Relaxed structures from a DFT study of these cases:
- a Ga dangling bond (backed by two As and one O) with added Cl near the interface of Al2O3 on cation-terminated In0.5Ga0.5As(001)
- a Ga dangling bond (backed by two As and one O) near the interface of Al2O3 on cation-terminated In0.5Ga0.5As(001)

They can include metastable forms and reference structures, such as a clean host or a free molecule. Learned potentials proposed many of the starting structures, and made any amorphous part.

A periodic cell (Al58As48ClGa28HIn28O98), relaxed in r2SCAN:
262
Lattice="11.849 0 0 0 11.7451 0 0.4268 0.5867 31.418" pbc="T T T"
In 6.541 5.632 0.027
In 0.47 0.122 0.061
Ga 9.11 3.139 0.107
O 7.885 10.601 0.131
Ga 2.67 3.319 0.246
In 11.442 6.611 0.278
In 6.144 0.072 0.455
Ga 2.921 9.184 0.866
Ga 8.985 9.285 0.852
As 4.391 4.755 1.52
As 7.657 1.822 1.663
As 10.267 4.722 1.669
As 1.686 1.679 1.831
As 1.558 7.482 1.835
As 7.543 7.48 1.751
As 10.556 10.792 1.888
As 4.435 10.647 2.013
In 0.059 3.232 3.128
In 5.931 3.281 3.08
Ga 9.029 0.379 3.229
Ga 3.114 6.097 3.195
Ga 8.893 6.089 3.249
In 6.01 8.977 3.289
In 0.09 9.129 3.32
Ga 3.015 0.364 3.4
As 1.697 4.653 4.641
As 7.644 10.557 4.631
As 4.468 1.816 4.724
As 10.315 1.856 4.72
As 7.525 4.646 4.696
As 4.342 7.609 4.737
As 10.303 7.589 4.68
As 1.692 10.564 4.797
In 6.042 0.263 6.137
In 0.101 6.144 6.122
Ga 8.965 9.092 6.137
In 11.894 0.326 6.167
Ga 3.045 3.236 6.164
Ga 8.924 3.246 6.187
In 5.982 6.152 6.175
Ga 3.032 9.098 6.232
As 7.592 1.749 7.649
As 1.673 1.775 7.632
As 4.386 4.693 7.649
As 10.32 4.71 7.619
As 1.653 7.62 7.649
As 7.586 7.648 7.62
As 4.421 10.578 7.641
As 10.309 10.566 7.619
Ga 3.034 0.298 9.089
Ga 8.959 0.281 9.101
In 5.992 3.227 9.112
In 11.901 3.229 9.097
Ga 3.024 6.157 9.098
Ga 8.965 6.186 9.078
In 5.989 9.095 9.116
In 11.891 9.098 9.1
As 1.643 10.581 10.548
As 10.323 1.745 10.577
As 4.386 1.763 10.571
As 1.629 4.728 10.557
As 7.602 4.727 10.555
As 4.396 7.599 10.572
As 10.317 7.619 10.588
As 7.595 10.56 10.571
In 6.026 0.319 12.028
Ga 2.989 3.251 11.981
Ga 8.971 3.261 12.009
Ga 2.983 9.067 11.971
Ga 8.936 9.077 12.035
In 11.914 0.283 12.072
In 6.022 6.174 12.076
In 11.918 6.172 12.094
As 4.37 10.53 13.364
As 1.632 1.844 13.487
As 7.609 1.837 13.481
As 4.351 4.695 13.458
As 10.283 10.532 13.502
As 10.339 4.668 13.554
As 7.623 7.625 13.58
As 1.644 7.68 13.556
Ga 3.041 0.289 14.757
Ga 8.97 0.34 14.906
In 5.874 3.188 14.934
Ga 3.021 6.151 14.95
In 5.958 9.172 14.911
In 11.933 3.264 15.114
Ga 8.998 6.107 15.057
In 11.774 9.03 15.057
As 1.581 10.717 16.219
As 4.472 1.485 16.335
As 7.445 10.802 16.318
As 7.52 4.574 16.423
As 4.485 7.582 16.388
As 10.382 1.622 16.518
As 1.746 4.75 16.521
As 10.363 7.479 16.667
Ga 2.862 9.044 17.411
Ga 8.751 9.146 17.498
Ga 3.072 2.948 17.634
Ga 8.739 2.872 17.83
In 6.408 6.47 17.816
In 0.446 0.502 18.053
O 1.505 7.979 18.16
In 6.079 0.421 18.291
In 0.387 6.179 18.343
O 7.374 8.192 18.389
O 1.643 2.142 18.597
O 7.879 1.583 18.912
O 4.357 3.34 18.947
Cl 9.716 4.533 19.028
O 2.81 10.017 19.089
O 8.761 10.189 19.129
O 3.463 6.057 19.51
O 4.338 0.708 19.594
Al 1.36 8.964 19.597
O 5.738 10.266 19.678
O 0.882 4.66 19.807
Al 4.634 4.841 19.792
O 6.135 5.821 19.801
Al 7.235 9.319 19.768
O 11.51 9.334 19.838
O 11.699 11.761 19.972
Al 1.209 2.974 20.092
Al 10.218 10.653 20.135
Al 4.046 10.789 20.14
O 11.819 6.964 20.488
Al 4.409 2.248 20.584
Al 8.059 1.492 20.747
O 11.515 2.514 20.808
O 6.312 2.199 20.893
Al 3.168 6.829 20.995
O 2.296 8.316 20.954
O 9.614 0.505 21.107
O 2.656 2.921 21.115
O 7.236 8.224 21.196
Al 0.539 5.533 21.277
Al 11.029 8.349 21.346
O 4.807 4.028 21.379
Al 6.256 6.717 21.365
O 9.619 9.561 21.426
O 8.602 3.088 21.528
Al 11.461 0.864 21.642
O 3.217 10.62 21.796
Al 10.342 3.308 21.922
Al 6.752 3.689 21.911
O 7.388 11.922 21.907
O 2.205 5.687 22.02
O 4.614 6.95 21.996
O 4.351 1.182 22.17
O 11.031 4.918 22.248
O 1.288 0.927 22.39
Al 3.126 4.084 22.449
O 6.981 5.438 22.362
O 9.924 7.398 22.476
Al 8.524 8.563 22.503
O 0.369 9.055 22.526
Al 2.188 9.25 22.471
Al 6.03 1.08 22.607
Al 9.016 11.491 22.803
Al 2.911 12.107 22.82
O 10.896 11.447 23.031
O 11.05 2.319 23.231
O 6.553 2.692 23.358
Al 10.329 6.035 23.489
O 1.645 3.756 23.607
O 2.92 8.108 23.64
O 4.209 4.755 23.703
O 8.578 9.969 23.679
Al 1.085 2.067 23.789
Al 3.839 6.562 23.797
O 7.629 7.689 23.834
Al 11.84 10.23 23.82
O 8.87 1.167 23.947
Al 7.335 5.982 24.042
O 1.825 10.339 24.071
O 9.002 5.175 24.24
O 2.84 1.3 24.354
O 11.796 6.372 24.444
O 6.212 12.198 24.373
Al 7.365 1.778 24.603
Al 1.221 5.111 24.734
O 5.299 6.801 24.756
Al 10.349 1.675 24.887
Al 8.199 8.94 25.103
Al 2.436 8.988 25.103
O 12.127 1.45 25.227
O 11.051 9.557 25.239
Al 5.08 4.685 25.253
O 6.846 4.794 25.254
O 2.669 5.939 25.259
O 6.378 9.541 25.398
O 9.499 7.565 25.558
Al 8.576 4.138 25.713
Al 11.435 7.774 25.709
O 10.273 3.352 25.777
Al 3.729 1.478 25.882
Al 5.42 8.156 25.904
Al 6.106 11.224 25.853
O 4.663 3.044 25.969
O 7.861 2.519 26.071
O 1.276 8.318 26.218
O 3.757 8.765 26.229
O 9.78 0.496 26.269
O 1.065 4.305 26.313
O 4.602 11.813 26.537
O 8.616 9.7 26.7
Al 10.312 10.506 26.7
Al 0.77 1.05 26.839
O 4.565 5.368 26.924
Al 2.652 5.109 27.025
O 2.424 1.497 27.12
Al 11.447 3.665 27.09
O 11.169 6.57 27.056
Al 9.405 6.65 27.061
O 6.597 7.474 27.094
O 12.126 11.176 27.065
O 6.974 12.049 27.206
O 8.765 5.034 27.26
Al 8.489 1.27 27.363
Al 2.626 8.1 27.606
Al 4.89 3.667 27.741
O 11.578 2.069 27.87
O 1.946 6.454 27.989
Al 7.651 8.836 28.039
Al 5.627 6.334 28.143
O 3.134 3.813 28.215
O 10.842 9.452 28.215
O 4.189 7.566 28.421
O 6.078 9.714 28.449
Al 5.438 12.106 28.353
O 4.941 2.093 28.471
O 8.843 2.658 28.541
O 6.304 4.612 28.483
Al 12.135 6.207 28.454
O 8.886 7.46 28.472
Al 12.23 10.42 28.625
Al 8.048 4.214 28.725
O 11.77 4.495 28.688
O 1.977 9.527 28.698
Al 3.107 1.958 28.757
O 9.255 12.041 28.816
O 3.732 11.903 29.144
Al 10.567 1.42 29.223
Al 5.213 8.571 29.442
Al 10.011 8.475 29.465
O 8.454 9.498 29.526
O 11.454 7.185 29.685
O 11.761 11.777 29.722
O 6.205 7.118 29.758
Al 3.041 10.479 29.768
Al 8.089 11.157 29.788
O 6.536 12.032 29.832
O 1.742 2.135 29.919
Al 0.655 3.538 30.022
O 8.347 4.748 30.44
O 10.908 2.68 30.574
O 4.196 9.389 30.596
H 4.142 3.259 30.7
O 1.5 4.658 31.07
O 10.469 8.814 31.187
O 2.149 10.789 31.251

A periodic cell (Al58As48ClGa28HIn28O98), relaxed in HSE06:
262
Lattice="11.849 0 0 0 11.7451 0 0.4268 0.5867 31.418" pbc="T T T"
In 6.518 5.628 0.028
In 0.492 0.105 0.066
Ga 9.096 3.129 0.085
O 7.869 10.578 0.121
Ga 2.667 3.304 0.239
In 11.424 6.604 0.274
In 6.147 0.049 0.457
Ga 2.927 9.168 0.844
Ga 8.97 9.265 0.837
As 4.397 4.73 1.524
As 7.653 1.806 1.657
As 10.265 4.705 1.66
As 1.685 1.669 1.832
As 1.549 7.474 1.823
As 7.534 7.46 1.754
As 10.556 10.77 1.874
As 4.441 10.624 2.011
In 0.054 3.219 3.126
In 5.938 3.262 3.081
Ga 9.032 0.364 3.219
Ga 3.109 6.084 3.183
Ga 8.897 6.072 3.246
In 6.011 8.96 3.292
In 0.089 9.117 3.314
Ga 3.019 0.346 3.395
As 1.691 4.64 4.634
As 7.642 10.543 4.627
As 4.473 1.801 4.72
As 10.32 1.838 4.715
As 7.525 4.63 4.693
As 4.345 7.59 4.732
As 10.31 7.576 4.676
As 1.688 10.55 4.792
In 6.045 0.249 6.134
In 0.102 6.131 6.119
Ga 8.967 9.079 6.133
In 11.896 0.313 6.164
Ga 3.045 3.223 6.158
Ga 8.927 3.23 6.184
In 5.983 6.136 6.171
Ga 3.033 9.082 6.227
As 7.59 1.735 7.647
As 1.67 1.762 7.628
As 4.392 4.679 7.646
As 10.327 4.696 7.615
As 1.65 7.606 7.647
As 7.583 7.633 7.616
As 4.427 10.563 7.636
As 10.316 10.553 7.616
Ga 3.037 0.284 9.085
Ga 8.963 0.267 9.099
In 5.993 3.214 9.108
In 11.904 3.217 9.094
Ga 3.027 6.144 9.097
Ga 8.967 6.171 9.074
In 5.992 9.083 9.111
In 11.895 9.087 9.096
As 1.642 10.568 10.546
As 4.393 1.75 10.567
As 10.331 1.733 10.574
As 1.629 4.714 10.555
As 7.6 4.713 10.552
As 4.404 7.589 10.57
As 10.324 7.607 10.582
As 7.593 10.547 10.569
In 6.027 0.306 12.024
Ga 2.993 3.237 11.98
Ga 8.973 3.247 12.006
Ga 2.988 9.056 11.971
Ga 8.939 9.064 12.032
In 11.92 0.274 12.07
In 6.026 6.163 12.072
In 11.923 6.164 12.088
As 4.377 10.524 13.366
As 1.633 1.83 13.49
As 7.605 1.823 13.48
As 4.36 4.685 13.455
As 10.345 4.661 13.545
As 10.292 10.521 13.498
As 7.623 7.614 13.578
As 1.644 7.669 13.555
Ga 3.046 0.28 14.767
Ga 8.971 0.324 14.903
In 5.881 3.183 14.932
Ga 3.027 6.14 14.948
In 5.963 9.163 14.907
In 11.934 3.26 15.101
Ga 9.004 6.098 15.054
In 11.781 9.027 15.052
As 1.58 10.71 16.23
As 4.487 1.483 16.34
As 7.448 10.783 16.321
As 7.524 4.568 16.422
As 4.493 7.574 16.383
As 10.383 1.623 16.503
As 1.747 4.734 16.516
As 10.38 7.467 16.66
Ga 2.871 9.035 17.417
Ga 8.758 9.122 17.5
Ga 3.076 2.937 17.646
Ga 8.737 2.857 17.832
In 6.409 6.459 17.817
In 0.434 0.514 18.041
O 1.515 7.972 18.169
In 6.09 0.407 18.288
In 0.413 6.173 18.339
O 7.377 8.176 18.386
O 1.643 2.135 18.603
O 7.873 1.572 18.916
O 4.356 3.334 18.958
Cl 9.711 4.514 19.019
O 2.834 10 19.093
O 8.776 10.163 19.126
O 3.461 6.043 19.523
O 4.365 0.699 19.598
Al 1.377 8.956 19.605
O 5.756 10.261 19.678
O 0.876 4.65 19.806
Al 4.632 4.832 19.806
O 6.128 5.816 19.796
Al 7.245 9.303 19.764
O 11.536 9.335 19.855
O 11.684 11.763 19.949
Al 1.217 2.968 20.098
Al 10.227 10.637 20.136
Al 4.065 10.782 20.143
O 11.829 6.955 20.483
Al 4.421 2.241 20.59
Al 8.064 1.486 20.753
O 11.525 2.504 20.817
O 6.321 2.198 20.901
Al 3.17 6.817 21.005
O 2.311 8.309 20.959
O 9.617 0.491 21.106
O 2.663 2.916 21.119
O 7.241 8.209 21.192
Al 0.538 5.525 21.274
Al 11.045 8.339 21.347
O 4.813 4.018 21.388
Al 6.259 6.704 21.362
O 9.629 9.538 21.416
O 8.614 3.079 21.529
Al 11.467 0.85 21.631
O 3.225 10.619 21.793
Al 10.351 3.297 21.927
Al 6.763 3.679 21.917
O 7.399 11.926 21.915
O 2.202 5.677 22.021
O 4.62 6.936 21.995
O 4.364 1.173 22.172
O 11.034 4.91 22.25
O 1.293 0.921 22.387
O 6.989 5.429 22.358
Al 3.129 4.082 22.451
O 9.937 7.387 22.473
Al 8.536 8.549 22.496
O 0.383 9.04 22.528
Al 2.199 9.247 22.47
Al 6.041 1.078 22.612
Al 9.029 11.485 22.799
Al 2.918 12.107 22.816
O 10.911 11.431 23.011
O 11.056 2.316 23.238
O 6.571 2.682 23.359
Al 10.335 6.029 23.492
O 1.653 3.749 23.61
O 2.932 8.103 23.632
O 4.212 4.758 23.702
O 8.59 9.957 23.663
Al 1.084 2.062 23.783
Al 3.849 6.56 23.798
O 7.639 7.683 23.831
Al 11.852 10.22 23.81
O 8.894 1.149 23.951
Al 7.346 5.977 24.037
O 1.834 10.327 24.062
O 9.008 5.175 24.244
O 2.845 1.29 24.353
O 11.801 6.364 24.445
O 6.231 12.194 24.378
Al 7.39 1.765 24.594
Al 1.229 5.108 24.728
O 5.304 6.803 24.757
Al 10.355 1.683 24.901
Al 8.211 8.938 25.093
Al 2.443 8.977 25.091
O 12.132 1.458 25.228
O 6.848 4.794 25.246
O 11.066 9.558 25.235
Al 5.083 4.692 25.252
O 2.674 5.937 25.253
O 6.391 9.545 25.403
O 9.512 7.567 25.55
Al 8.58 4.141 25.717
Al 11.443 7.773 25.704
O 10.28 3.36 25.786
Al 3.736 1.485 25.88
Al 5.43 8.16 25.902
Al 6.123 11.23 25.863
O 4.657 3.055 25.968
O 7.88 2.518 26.052
O 1.286 8.315 26.208
O 3.764 8.769 26.215
O 9.792 0.505 26.284
O 1.069 4.313 26.311
O 4.624 11.833 26.54
O 8.633 9.703 26.684
Al 10.325 10.51 26.691
Al 0.778 1.057 26.835
O 4.565 5.375 26.918
Al 2.654 5.115 27.017
O 2.432 1.499 27.116
Al 11.458 3.67 27.092
O 11.174 6.577 27.054
Al 9.411 6.658 27.054
O 6.604 7.478 27.092
O 12.135 11.184 27.058
O 6.99 12.058 27.215
O 8.756 5.051 27.256
Al 8.5 1.291 27.372
Al 2.636 8.104 27.592
Al 4.883 3.68 27.734
O 11.59 2.074 27.871
O 1.954 6.462 27.982
Al 7.667 8.845 28.026
Al 5.628 6.343 28.135
O 3.132 3.821 28.207
O 10.86 9.461 28.206
Al 12.145 6.212 28.447
O 4.199 7.575 28.403
O 6.102 9.71 28.45
Al 5.448 12.136 28.351
O 4.941 2.112 28.47
O 8.802 2.682 28.527
O 6.292 4.628 28.477
O 8.896 7.472 28.463
Al 0.401 10.42 28.609
Al 8.031 4.231 28.72
O 11.781 4.501 28.685
O 1.996 9.538 28.679
Al 3.11 1.968 28.752
O 9.264 12.074 28.837
O 3.747 11.915 29.136
Al 10.613 1.396 29.23
Al 5.225 8.572 29.426
Al 10.023 8.482 29.45
O 8.48 9.518 29.5
O 11.475 7.194 29.679
Al 3.061 10.486 29.75
O 11.79 11.768 29.72
O 6.196 7.113 29.761
Al 8.087 11.167 29.774
O 6.537 12.044 29.834
O 1.745 2.132 29.913
Al 0.657 3.532 30.016
O 8.326 4.751 30.443
O 10.905 2.679 30.558
O 4.205 9.388 30.576
H 4.144 3.243 30.693
O 1.5 4.641 31.07
O 10.453 8.789 31.182
O 2.171 10.789 31.234

A periodic cell (Al58As48ClGa28HIn28O98), relaxed in HSE06:
262
Lattice="11.849 0 0 0 11.7451 0 0.4268 0.5867 31.418" pbc="T T T"
In 6.508 5.633 0.028
In 0.484 0.107 0.068
Ga 9.085 3.137 0.086
O 7.865 10.585 0.129
Ga 2.661 3.309 0.237
In 11.424 6.6 0.276
In 6.14 0.052 0.467
Ga 2.912 9.164 0.84
Ga 8.964 9.265 0.838
As 4.394 4.726 1.519
As 7.65 1.807 1.656
As 10.261 4.703 1.657
As 7.529 7.458 1.749
As 1.684 1.667 1.826
As 1.546 7.466 1.822
As 10.553 10.768 1.871
As 4.431 10.614 2.006
In 0.049 3.211 3.12
In 5.933 3.259 3.079
Ga 9.029 0.359 3.215
Ga 3.111 6.077 3.18
Ga 8.891 6.067 3.24
In 6.003 8.952 3.287
In 0.084 9.11 3.309
Ga 3.013 0.338 3.39
As 1.695 4.626 4.62
As 7.642 10.531 4.614
As 4.473 1.788 4.71
As 10.32 1.826 4.71
As 7.524 4.622 4.686
As 4.345 7.577 4.729
As 10.308 7.566 4.666
As 1.686 10.537 4.785
In 6.046 0.235 6.12
Ga 3.044 3.205 6.148
In 0.107 6.117 6.099
Ga 8.965 9.066 6.124
In 11.894 0.296 6.159
Ga 8.926 3.218 6.175
In 5.984 6.122 6.168
Ga 3.029 9.066 6.219
As 1.674 1.742 7.617
As 7.591 1.717 7.631
As 4.393 4.656 7.633
As 10.34 4.679 7.592
As 1.647 7.585 7.633
As 7.589 7.617 7.606
As 4.431 10.544 7.616
As 10.314 10.534 7.607
Ga 3.041 0.257 9.068
Ga 8.961 0.251 9.089
In 5.991 3.186 9.097
In 11.905 3.194 9.08
Ga 3.026 6.118 9.079
Ga 8.988 6.154 9.051
In 5.991 9.066 9.097
In 11.888 9.058 9.087
As 1.637 4.681 10.542
As 7.631 4.678 10.507
As 4.403 7.561 10.542
As 1.65 10.533 10.521
As 4.398 1.711 10.556
As 10.338 1.71 10.56
As 10.326 7.58 10.582
As 7.589 10.531 10.552
In 11.93 0.236 12.04
In 6.029 0.275 12.03
Ga 2.997 3.195 11.964
Ga 8.981 3.223 11.996
In 6.07 6.144 11.998
Ga 2.985 9.017 11.953
Ga 8.93 9.051 12.02
In 11.938 6.129 12.078
As 4.445 4.631 13.368
As 4.363 10.484 13.354
As 1.632 1.783 13.486
As 7.62 1.793 13.473
As 10.324 4.662 13.536
As 1.641 7.647 13.549
As 7.594 7.604 13.544
As 10.304 10.498 13.469
Ga 3.154 6.134 14.809
Ga 3.009 11.938 14.779
Ga 8.978 0.278 14.89
In 5.894 3.139 14.938
In 5.948 9.139 14.912
Ga 9.02 6.164 15.048
In 11.817 3.142 15.058
In 11.699 8.949 15.063
As 2.007 4.424 16.199
As 1.543 10.609 16.239
As 4.577 1.319 16.305
As 7.468 10.737 16.313
As 7.554 4.54 16.391
As 4.459 7.543 16.398
As 10.374 1.538 16.555
As 10.401 7.386 16.705
Ga 2.877 9.046 17.537
Ga 8.795 9.069 17.462
Ga 3.189 2.708 17.63
Ga 8.746 2.848 17.848
In 6.453 6.445 17.759
In 0.491 0.422 18.076
In 1.613 5.788 18.241
O 1.518 7.845 18.225
In 6.166 12.083 18.308
O 7.387 8.16 18.383
O 1.665 2.114 18.606
O 7.877 1.562 18.938
O 4.346 3.358 18.949
Cl 9.709 4.456 19.037
O 3.111 10.026 19.013
O 8.779 10.154 19.106
O 3.367 6.02 19.539
O 4.432 0.747 19.612
Al 7.287 9.297 19.749
O 5.873 10.34 19.726
O 0.893 4.656 19.84
Al 4.634 4.835 19.805
O 6.061 5.879 19.767
Al 0.956 8.397 19.763
O 11.321 9.268 19.865
O 11.686 11.715 19.981
Al 1.235 2.944 20.107
Al 10.168 10.671 20.137
Al 4.143 10.813 20.137
Al 4.454 2.263 20.608
O 11.937 7.1 20.703
Al 8.064 1.512 20.767
O 11.542 2.51 20.822
O 6.338 2.259 20.923
O 2.326 8.359 20.903
O 9.621 0.535 21.104
O 2.674 2.921 21.125
Al 3.171 6.868 21.058
O 7.241 8.22 21.198
Al 0.532 5.552 21.298
Al 6.266 6.719 21.345
O 4.793 4.06 21.387
Al 10.929 8.439 21.48
O 9.537 9.675 21.518
Al 11.47 0.848 21.629
O 8.62 3.102 21.562
O 3.27 10.657 21.796
Al 10.359 3.313 21.92
Al 6.817 3.699 21.949
O 7.401 11.964 21.932
O 2.213 5.693 22.024
O 4.633 6.951 21.98
O 4.376 1.223 22.193
O 10.999 4.954 22.225
O 1.295 0.935 22.391
O 6.991 5.459 22.359
Al 2.201 9.31 22.419
Al 3.133 4.091 22.455
O 9.86 7.446 22.513
O 0.372 9.143 22.519
Al 6.048 1.109 22.638
Al 8.446 8.612 22.552
Al 9.029 11.481 22.798
Al 2.931 12.137 22.814
O 10.906 11.481 23.043
O 11.063 2.361 23.248
O 6.577 2.713 23.389
Al 10.301 6.06 23.493
O 1.642 3.776 23.601
O 2.91 8.117 23.582
O 4.205 4.77 23.714
O 8.542 10 23.731
Al 1.078 2.083 23.783
Al 3.825 6.57 23.827
Al 11.875 10.293 23.843
O 7.595 7.719 23.873
O 8.895 1.169 23.951
Al 7.301 6.012 24.058
O 1.855 10.362 24.059
O 8.98 5.212 24.252
O 6.226 0.473 24.394
O 2.84 1.319 24.354
O 11.78 6.39 24.427
Al 7.4 1.776 24.611
Al 1.208 5.132 24.724
O 5.298 6.827 24.749
Al 10.352 1.7 24.895
Al 2.439 8.984 25.058
Al 8.19 8.964 25.14
O 12.129 1.467 25.227
O 2.652 5.97 25.242
O 11.062 9.59 25.235
Al 5.079 4.669 25.255
O 6.835 4.809 25.257
O 6.377 9.569 25.435
O 9.504 7.597 25.562
Al 8.573 4.162 25.719
Al 11.43 7.803 25.702
O 10.275 3.383 25.781
Al 3.724 1.49 25.887
Al 5.424 8.175 25.909
Al 6.114 11.253 25.877
O 4.654 3.051 25.977
O 7.878 2.539 26.065
O 1.28 8.334 26.183
O 3.753 8.775 26.187
O 9.785 0.525 26.289
O 1.063 4.332 26.304
O 4.612 11.845 26.552
O 8.628 9.724 26.717
Al 10.317 10.532 26.702
Al 0.768 1.073 26.839
O 4.552 5.381 26.905
Al 2.645 5.129 27.017
O 11.172 6.595 27.047
O 2.422 1.511 27.123
Al 11.451 3.688 27.09
Al 9.408 6.675 27.06
O 6.609 7.485 27.086
O 12.125 11.201 27.061
O 6.979 12.082 27.226
O 8.753 5.067 27.259
Al 8.495 1.306 27.381
Al 2.629 8.124 27.571
Al 4.872 3.69 27.741
O 11.58 2.092 27.87
O 1.949 6.483 27.969
Al 7.667 8.852 28.05
Al 5.626 6.351 28.123
O 3.121 3.836 28.205
O 10.86 9.47 28.21
Al 12.141 6.228 28.442
O 4.199 7.592 28.373
Al 5.441 12.156 28.365
O 4.929 2.129 28.487
O 8.802 2.696 28.534
O 6.285 4.637 28.465
O 8.895 7.481 28.475
O 6.105 9.712 28.465
Al 0.398 10.434 28.61
Al 8.025 4.244 28.721
O 11.78 4.518 28.681
O 1.995 9.552 28.663
Al 3.099 1.979 28.76
O 9.258 12.085 28.841
O 3.74 11.925 29.143
Al 10.605 1.412 29.232
Al 5.214 8.572 29.424
Al 10.027 8.492 29.459
O 8.484 9.527 29.517
O 11.476 7.205 29.678
Al 3.054 10.492 29.747
O 11.785 11.783 29.717
O 6.18 7.111 29.754
Al 8.084 11.177 29.784
O 6.533 12.053 29.841
O 1.733 2.144 29.913
Al 0.649 3.547 30.018
O 8.315 4.761 30.442
O 10.898 2.693 30.556
O 4.189 9.383 30.57
H 4.133 3.251 30.682
O 1.495 4.653 31.07
O 10.457 8.791 31.189
O 2.156 10.785 31.227
